Relaxed structures: amorphous Al68Sr32 oxynitride with 21% N

A learned potential made each cell by melting and quenching, and DFT then relaxed it at 0 K.

A cell of the glass, with its volume free (Al32N12O45Sr15), relaxed in r2SCAN+rVV10:
104
Lattice="11.275 0 0 0 11.275 0 0 0 11.275" pbc="T T T"
Sr 9.834 9.778 0.009
O 3.992 3.856 0.124
Al 6.267 10.245 0.44
Al 4.348 5.564 0.484
N 8.325 7.109 0.452
N 5.339 8.58 0.603
Al 10.211 1.572 0.762
O 0.258 0.336 0.902
O 2.773 10.187 0.936
O 11.035 5.944 1.144
Sr 4.847 1.93 1.179
O 7.853 10.06 1.161
Sr 1.553 4.017 1.43
O 5.814 5.86 1.391
Al 6.732 7.402 1.371
Sr 1.424 7.738 1.424
O 3.034 5.968 1.56
Al 9.672 6.915 1.686
Al 1.781 0.147 1.802
Al 4.22 9.523 1.812
O 10.31 8.591 2.08
N 5.491 10.831 2.143
O 2.613 1.661 2.279
O 9.471 1.915 2.291
Al 7.188 9.896 2.768
N 6.847 8.126 3.148
O 3.672 8.536 3.203
O 9.132 6.284 3.281
Sr 4.542 6.227 3.37
O 2.173 10.82 3.419
O 5.698 2.247 3.472
Al 9.098 0.808 3.626
Sr 9.818 4.009 3.647
Al 5.823 0.515 3.73
O 0.885 4.635 3.707
Al 10.602 9.299 3.675
O 10.605 11.064 3.907
O 0.882 8.477 3.953
Al 2.915 1.146 4.145
N 7.548 11.151 4.074
Al 8.194 7.443 4.203
Al 2.395 9.256 4.173
O 9.617 1.952 4.845
O 9.485 8.541 4.832
N 3.253 2.877 4.859
Al 5.066 3.099 4.907
O 5.666 4.75 4.901
N 4.432 0.133 4.989
Al 1.748 3.849 4.974
Al 11.174 1.007 5.343
Sr 0.012 6.725 5.373
Sr 5.501 8.896 5.389
O 1.711 0.52 5.634
O 7.357 7.039 5.715
O 0.537 2.713 5.798
O 2.941 9.078 5.867
O 9.883 4.961 6.163
Al 6.462 5.606 6.181
Al 3.007 10.795 6.306
O 1.52 4.916 6.427
O 5.804 2.312 6.462
O 10.299 0.257 6.638
Al 5.219 0.652 6.596
Sr 8.349 1.762 6.778
Al 11.246 4.026 6.871
Sr 8.654 9.516 7.004
O 7.359 4.365 7.123
O 6.297 10.597 7.211
O 5.223 6.27 7.252
Sr 2.534 2.373 7.511
Al 9.009 4.789 7.72
Sr 2.76 6.816 7.727
N 3.836 0.21 7.794
O 0.365 7.136 7.808
Al 6.123 3.364 8.236
Al 10.706 0.196 8.31
N 10.257 3.543 8.358
O 4.374 3.603 8.421
O 0.297 9.973 8.372
Al 5.179 10.52 8.72
O 9.007 11.272 8.799
O 7.209 2.171 8.911
Al 5.665 5.974 8.942
Al 11.127 8.396 8.865
O 0.614 1.237 9.081
O 8.888 5.802 9.122
O 4.188 9.078 9.103
O 9.357 8.418 9.174
O 6.522 7.475 9.442
N 1.7 3.988 9.529
O 6.451 4.578 9.546
Al 0.239 2.888 9.595
Al 7.729 0.74 9.779
Al 3.445 4.282 9.762
Sr 2.131 10.461 9.837
Al 8.242 7.232 9.917
Sr 11.268 5.784 10.02
N 4.128 6.224 9.995
Al 4.922 7.965 10.224
N 6.154 11.116 10.157
O 0.664 8.261 10.428
Sr 8.351 3.84 10.709
O 8.766 1.268 11.086
O 10.857 3.026 11.262

A cell of the glass, with its volume free (Al32N12O45Sr15), relaxed in r2SCAN+rVV10:
104
Lattice="11.1919 0 0 0 11.1919 0 0 0 11.1919" pbc="T T T"
Sr 7.335 7.182 0.212
N 11.056 4.344 0.321
Al 1.169 8.116 0.283
O 4.96 6.592 0.662
Al 4.124 8.117 0.744
O 5.17 9.514 0.73
O 8.74 8.99 0.752
O 0.355 9.609 0.766
Al 7.762 2.977 1.221
Al 2.413 1.505 1.35
O 6.15 2.251 1.351
O 8.216 4.815 1.42
Sr 7.106 11.054 1.36
Al 4.786 3.296 1.495
Al 10.121 1.064 1.702
O 0.708 1.248 1.729
O 1.161 7.112 1.693
N 2.913 10.979 2.028
Al 1.051 10.617 2.236
O 3.285 2.772 2.29
N 8.797 2.068 2.377
O 5.389 4.663 2.406
Al 4.366 9.842 2.376
Sr 0.343 4.719 2.646
N 3.946 7.987 2.626
Sr 10.094 8.407 2.638
Al 5.218 6.468 2.714
O 7 6.898 2.806
O 10.422 10.87 2.849
Al 2.17 7.621 3.029
Al 8.237 5.57 3.105
O 5.699 10.381 3.337
O 9.794 6.226 3.45
O 1.32 9.164 3.52
Sr 4.064 0.901 4.067
Al 8.989 2.583 4.101
Al 5.942 4.349 4.131
O 1.989 6.421 4.236
O 10.646 3.203 4.36
N 7.763 4.31 4.436
O 5.019 5.886 4.439
O 5.346 2.785 4.517
Sr 7.081 8.745 4.613
Al 9.99 10.972 4.62
Sr 3.028 4.278 4.747
O 9.36 9.319 4.823
Al 1.579 9.807 5.211
N 9.012 1.164 5.341
O 0.44 11.091 5.295
O 3.296 10.162 5.474
Sr 11.068 6.898 5.559
Sr 3.956 7.649 5.738
O 3.304 2.18 5.999
Al 10.968 3.197 6.092
O 0.947 4.528 6.101
Al 5.228 2.409 6.269
Al 7.783 4.246 6.314
O 1.245 8.702 6.512
O 5.066 4.185 6.665
O 6.217 7.868 6.664
O 5.241 0.667 6.827
Al 8.629 1.897 6.943
O 7 2.667 6.884
N 9.429 3.669 7.025
Al 3.833 10.797 7.063
O 0.586 2.138 7.319
O 2.779 6.042 7.316
Al 2.346 2.014 7.441
O 7.625 5.407 7.636
O 9.976 6.819 7.639
Sr 11.079 10.862 7.626
Al 1.58 4.73 7.692
Al 4.119 4.991 7.839
O 2.517 0.348 8.007
Al 6.602 6.832 8.033
Sr 6.79 10.142 8.15
Al 9.565 5.17 8.174
O 4.303 9.542 8.195
O 8.926 0.931 8.375
N 2.907 3.579 8.38
Sr 2.296 8.077 8.55
O 0.228 4.848 8.79
N 5.186 5.951 9.003
Al 9.456 7.628 9.095
O 7.645 7.899 9.057
Sr 6.41 3.444 9.191
O 10.078 9.264 9.389
O 9.12 5.87 9.921
O 6.727 0.526 10.07
Al 8.369 1.219 10.062
Sr 0.061 2.283 10.064
Al 2.986 3.423 10.21
O 0.443 7.215 10.183
Sr 3.976 11.043 10.249
Al 0.702 5.481 10.425
O 2.533 5.269 10.5
N 8.36 3.032 10.608
Al 4.318 5.627 10.552
N 2.505 1.834 10.778
O 2.794 8.472 10.904
O 4.586 3.9 10.978
Al 9.939 9.912 11.032
Al 9.316 4.54 11.137
N 9.643 0.492 11.184

A cell of the glass, with its volume free (Al32N12O45Sr15), relaxed in r2SCAN+rVV10:
104
Lattice="11.3394 0 0 0 11.3394 0 0 0 11.3394" pbc="T T T"
O 6.493 6.222 0.258
O 5.404 0.5 0.453
N 9.854 2.975 0.552
Al 0.3 3.383 0.596
O 10.823 8.547 0.669
Al 9.397 4.882 0.778
N 11.306 5.267 0.768
Al 9.831 1.174 1.041
O 1.654 10.098 1.107
O 3.915 2.58 1.253
O 8.012 1.24 1.445
Al 11.039 7.003 1.403
O 9.254 6.545 1.607
O 7.869 4.272 1.743
O 7.402 9.032 1.779
O 1.092 2.547 1.894
Al 6.609 5.517 1.903
Sr 3.034 7.929 1.913
Sr 2.681 0.646 2.322
O 5.084 4.748 2.268
Al 8.27 7.769 2.513
O 10.431 0.866 2.638
Al 7.802 2.685 2.62
Al 4.768 3.076 2.719
Sr 6.282 10.866 2.713
O 0.731 7.148 2.828
Sr 2.094 4.794 2.955
O 4.006 9.917 2.99
O 6.184 2.157 3.137
Sr 11.101 9.931 3.124
O 7.119 6.556 3.272
Al 0.197 2.018 3.391
Sr 9.985 5.507 3.846
O 9.449 8.04 3.805
O 3.672 2.758 4.064
O 8.571 3.116 4.108
O 0.165 3.654 4.058
O 3.234 6.546 4.169
N 1.336 1.034 4.425
Al 3.933 9.729 4.709
Al 7.116 6.509 5.089
O 9.97 10.263 5.196
O 5.426 10.662 5.238
Al 2.555 2.159 5.304
O 2.256 9.751 5.269
Sr 1.303 7.462 5.445
Al 9.15 8.706 5.424
Sr 5.743 1.741 5.718
O 8.382 5.451 5.655
Al 4.142 6.636 5.662
O 4.602 8.36 5.653
Al 8.613 3.683 5.774
Al 0.213 3.885 5.842
N 7.421 8.16 5.781
O 11.333 5.633 5.873
O 5.7 5.739 5.853
Al 1.576 11.267 5.866
Al 6.042 9.261 6.182
O 1.827 3.393 6.286
O 3.049 0.86 6.472
N 10.154 3.152 6.657
O 3.089 6.527 7.041
Al 10.194 10.416 6.97
N 7.458 3.11 7.102
O 4.821 3.353 7.165
Al 6.145 4.542 7.173
N 9.697 8.596 7.232
O 0.49 11.08 7.226
Al 9.035 2.102 7.593
Al 7.901 8.347 7.731
N 8.97 0.207 7.804
Sr 10.086 6 7.95
N 6.437 9.564 7.943
Sr 2.889 4.358 8.106
O 5.997 1.047 8.234
Sr 4.123 11.034 8.313
Al 7.224 11.128 8.446
Al 5.861 2.797 8.806
N 6.023 4.812 8.99
O 0.854 6.003 9.109
O 7.785 7.22 9.084
Sr 0.873 1.355 9.203
Sr 2.565 7.66 9.156
O 9.585 2.145 9.307
Al 9.341 0.295 9.697
O 4.354 2.627 9.788
Al 7.194 5.806 9.943
O 1.357 9.684 9.9
N 7.722 11.046 10.231
O 7.05 2.536 10.416
Al 8.716 3.142 10.427
O 8.719 4.921 10.402
O 1.325 3.558 10.476
O 2.905 0.515 10.579
Al 1.165 5.368 10.677
O 3.999 9.098 10.719
Sr 6.52 8.875 10.813
N 10.616 0.143 11.009
Al 2.679 10.169 10.984
Sr 4.508 4.672 11.147
Al 4.166 1.591 11.158
Al 0.198 9.912 11.243
Al 7.002 0.96 11.28
O 2.631 6.163 11.286

A cell of the glass, with its volume free (Al32N12O45Sr15), relaxed in r2SCAN+rVV10:
104
Lattice="11.1791 0 0 0 11.1791 0 0 0 11.1791" pbc="T T T"
N 5.008 4.832 0.155
Sr 5.685 9.159 0.298
O 9.965 7.861 0.376
Al 1.195 2.47 0.49
O 8.989 2.82 0.465
Al 6.775 5.186 0.657
O 1.283 8.657 0.799
O 3.965 7.586 0.998
O 7.648 0.735 1.225
Sr 0.312 5.915 1.15
O 6.993 6.97 1.213
O 2.307 1.346 1.304
O 5.032 0.114 1.445
Al 10.873 8.78 1.633
O 0.57 3.475 1.769
O 10.434 10.457 1.796
O 6.968 3.752 1.912
Al 2.511 8.021 1.935
Al 8.245 2.307 1.976
Al 3.836 1.131 2.188
Al 6.515 0.066 2.489
O 4.346 2.783 2.543
Sr 4.269 5.371 2.511
O 9.62 5.19 2.637
O 2.109 6.442 2.651
Al 6.732 7.775 2.828
Al 10.512 3.715 3.024
O 10.924 7.704 2.994
Al 10.312 0.307 3.242
O 2.669 9.225 3.157
N 6.643 9.568 3.191
N 9.568 2.135 3.277
Al 5.931 3.035 3.268
Al 9.719 6.629 3.635
O 8.305 7.649 3.588
N 6.762 1.489 3.66
O 3.485 0.521 3.838
O 5.599 6.89 3.778
O 0.722 0.455 3.931
Sr 2.076 2.556 4.001
Al 2.123 10.586 4.131
Al 1.635 5.738 4.228
O 0.399 4.4 4.301
O 3.046 4.733 4.406
Al 8.127 9.328 4.395
N 9.121 10.843 4.506
Al 8.36 1.368 4.587
O 5.742 4.158 4.601
Sr 4.181 8.368 5.012
O 9.638 6.251 5.349
Sr 7.068 5.979 5.473
Al 4.256 4.286 5.55
N 1.652 6.789 5.645
Sr 5.128 0.819 5.78
N 1.922 10.036 5.854
O 3.724 2.715 5.998
O 8.172 8.523 6.056
O 8.311 2 6.199
Al 1.264 8.392 6.281
Sr 10.784 11.157 6.492
Al 9.51 7.488 6.601
Sr 10.774 4.498 6.693
O 4.26 5.721 6.694
O 10.839 8.535 7.024
O 5.273 9.121 7.032
Al 2.599 6.384 7.145
O 0.268 2.264 7.481
Al 2.434 10.181 7.613
O 3.59 0.344 7.724
O 6.746 5.142 7.76
N 2.61 8.193 7.796
Al 8.061 1.785 7.902
Sr 2.573 2.487 8
O 1.643 5.153 8.032
O 9.261 6.393 7.967
Sr 7.356 9.637 8.065
Al 5.143 5.52 8.321
N 6.529 0.914 8.449
Al 4.371 8.5 8.421
O 9.369 0.649 8.557
Al 8.202 5.171 8.684
N 8.946 3.327 8.824
O 4.218 4.128 8.818
Al 10.486 2.016 8.91
O 1.197 10.38 8.854
Al 4.845 0.463 8.968
N 4.938 7.042 9.325
Sr 0.547 8.042 9.416
O 4.474 9.969 9.595
Al 1.51 4.89 9.75
O 4.308 1.74 10.149
O 11.021 4.745 10.245
O 7.812 8.847 10.323
O 0.171 1.68 10.442
Al 4.042 3.516 10.437
Al 9.428 4.048 10.53
Sr 6.696 2.213 10.644
O 2.249 3.483 10.574
N 8.165 5.485 10.568
O 2.238 6.23 10.571
Al 4.022 6.439 10.775
Sr 2.353 10.733 10.905
Sr 9.325 10.962 10.927
Al 8.333 7.343 11.085

A cell of the glass, with its volume free (Al32N12O45Sr15), relaxed in r2SCAN+rVV10:
104
Lattice="11.248 0 0 0 11.248 0 0 0 11.248" pbc="T T T"
Sr 1.281 9.114 0.018
Al 5.288 1.439 0.05
N 8.31 4.403 0.259
N 5.103 3.259 0.411
Sr 9.711 2.29 0.833
Al 9.594 10.345 0.838
O 2.856 10.607 0.995
Al 7.209 0.057 1.1
Al 10.506 7.302 1.074
N 5.402 -0.001 1.285
O 6.324 6.568 1.436
O 0.982 6.926 1.388
Al 7.852 5.518 1.587
Al 5.086 7.902 1.6
O 10.368 8.981 1.616
Sr 2.117 4.219 1.745
O 0.438 2.662 2.05
O 9.211 6.557 1.998
N 8.661 0.017 2.183
O 3.383 1.763 2.208
O 3.813 6.796 2.199
Al 3.873 0.048 2.308
Al 4.797 2.811 2.278
Al 2.105 7.015 2.819
Al 5.331 5.659 2.886
O 4.262 4.272 3.02
O 6.984 4.765 2.951
O 5.809 8.735 2.978
Sr 8.306 8.692 3.038
O 6.055 2.058 3.219
O 8.876 2.718 3.256
Sr 1.352 1.043 3.543
Al 9.016 1.006 3.654
Al 7.261 3.22 3.742
O 1.575 5.627 3.744
O 2.03 8.405 3.865
Sr 10.895 4.05 4.041
O 3.467 10.818 3.973
O 10.502 0.582 4.484
O 5.318 6.342 4.503
Al 5.863 7.996 4.61
Al 3.014 9.351 4.968
Sr 5.663 0.266 5.221
O 8.121 0.857 5.233
O 1.631 2.791 5.184
Sr 3.291 4.752 5.264
N 7.561 8.036 5.272
O 7.131 3.445 5.434
Sr 11.243 7.859 5.419
O 4.698 8.947 5.559
O 10.213 5.649 5.748
Al 9.766 0.276 6.071
Sr 7.45 5.69 6.134
O 9.692 9.789 6.332
Al 7.715 2.157 6.521
N 2.052 9.325 6.573
Al 8.155 8.942 6.713
Al 1.319 2.209 6.776
O 9.24 3.212 6.857
O 11.233 1.019 7.103
Al 10.286 4.642 7.139
O 5.202 4.893 7.067
N 6.002 1.758 7.296
O 2.686 6.32 7.271
Al 5.173 9.201 7.308
O 6.789 9.912 7.279
O 2.64 1.302 7.524
O 4.275 10.72 7.536
O 8.89 0.897 7.635
O 0.432 3.524 7.626
Al 2.484 10.717 7.701
Al 1.954 7.913 7.794
Al 4.348 6.115 7.926
O 0.196 7.682 7.944
Al 10.139 2.185 8.028
Al 5.773 3.476 7.981
Al 4.386 1.256 8.236
O 8.688 8.185 8.286
N 5.062 7.739 8.371
N 9.827 5.404 8.711
Sr 10.621 10.176 8.685
O 4.252 3.04 8.83
Al 10.02 7.162 8.855
Sr 7.166 0.241 9.067
N 7.082 3.869 9.159
O 1.648 10.548 9.22
Sr 1.236 5.321 9.321
O 2.348 7.772 9.539
O 9.88 2.712 9.665
Al 8.831 4.234 9.675
O 4.086 5.679 9.748
Al 4.039 7.548 9.914
N 4.499 0.512 9.977
Sr 7.157 7.801 10.193
Al 3.964 3.951 10.3
O 10.303 7.568 10.567
O 2.284 3.693 10.687
Sr 1.74 1.244 10.769
Al 6.845 3.458 10.932
O 10.751 11.151 11.072
O 7.136 1.576 11.245
N 4.771 8.578 11.199
O 7.972 10.043 11.217
Al 4.355 10.354 11.195

A cell of the glass, with its volume free (Al32N12O45Sr15), relaxed in r2SCAN+rVV10:
104
Lattice="11.305 0 0 0 11.305 0 0 0 11.305" pbc="T T T"
N 5.415 7.796 0.042
Al 6.113 3.257 0.372
Al 3.191 4.051 0.388
O 9.055 0.992 0.639
O 2.97 5.813 0.714
O 2.696 8.682 0.812
O 2.361 0.33 0.892
Al 7.332 0.586 0.855
Al 9.819 6.987 0.923
Sr 5.049 10.221 0.906
Al 3.936 7.249 1.008
O 0.311 7.197 1.131
N 11.213 2.312 1.315
Al 8.339 4.227 1.379
N 6.162 1.772 1.502
Sr 0.667 4.724 1.516
Al 1.675 1.814 1.682
O 9.468 5.488 1.682
O 7.296 10.356 1.761
O 6.571 4.495 1.948
Al 2.273 10.145 1.878
Sr 6.739 7.145 1.985
N 2.766 3.246 2.055
O 9.525 8.288 2.094
Al 9.791 1.601 2.227
O 4.49 7.155 2.715
Al 11.259 8.202 2.713
O 0.771 9.774 2.708
N 8.625 2.974 2.827
Al 6.719 2.867 2.854
O 3.675 10.252 2.935
O 10.073 0.215 3.221
O 1.514 1.183 3.379
Sr 4.098 4.853 3.655
Sr 8.51 9.851 3.686
Sr 4.023 1.256 3.757
O 11.182 4.174 4.08
Al 0.348 11.251 4.051
O 5.641 3.021 4.162
Al 0.968 2.696 4.321
Al 9.351 3.781 4.303
N 0.02 7.357 4.313
Sr 4.129 8.581 4.672
O 11.164 1.568 5.094
O 9.104 5.437 5.109
Al 10.941 5.769 5.055
O 6.486 9.357 5.145
O 2.343 3.17 5.274
O 5.283 6.084 5.533
N 0.654 10.198 5.501
O 8.466 0.002 5.64
Al 11.201 8.582 5.725
Al 9.616 1.338 5.881
N 8.936 2.99 5.913
O 5.597 0.692 6.045
Sr 7.437 7.278 5.956
Al 6.827 10.783 6.103
Sr 6.427 3.224 6.342
O 2.866 0.559 6.402
O 9.464 8.796 6.384
Al 2.394 2.289 6.776
Al 9.436 4.482 6.796
O 11.024 5.258 6.798
Al 1.892 10.407 6.806
O 0.647 7.813 7.098
O 3.105 9.08 7.091
Al 4.403 0.867 7.305
Al 4.957 6.129 7.254
Al 9.185 10.327 7.368
O 10.012 0.653 7.478
O 3.294 6.443 7.708
N 3.855 2.537 7.838
O 7.387 10.568 7.826
O 1.017 2.452 7.858
O 6.106 7.354 7.885
Al 2.168 7.765 7.872
O 5.558 4.756 8.139
O 8.553 4.823 8.253
Al 10.928 1.691 8.508
O 1.516 10.63 8.515
Sr 1.789 4.746 8.636
Sr 10.204 7.254 8.582
N 6.788 2.274 8.749
O 4.876 0.018 8.767
O 9.93 9.74 8.882
Al 6.622 0.481 9.011
Al 5.134 3.26 8.969
Sr 4.866 8.916 9.017
Al 8.192 3.349 9.342
O 9.871 2.698 9.534
Al 0.158 10.35 9.527
O 1.546 7.417 9.563
Sr 2.609 1.367 9.929
Sr 6.776 6.109 9.915
O 11.297 0.762 10.009
O 6.939 11.132 10.593
N 4.641 3.542 10.699
O 1.764 3.623 10.682
O 8.995 7.261 10.748
N 7.76 3.874 11.02
O 0.221 9.43 10.981
Al 10.388 1.86 11.074
Al 1.297 8.079 11.177
Sr 8.941 9.683 11.204
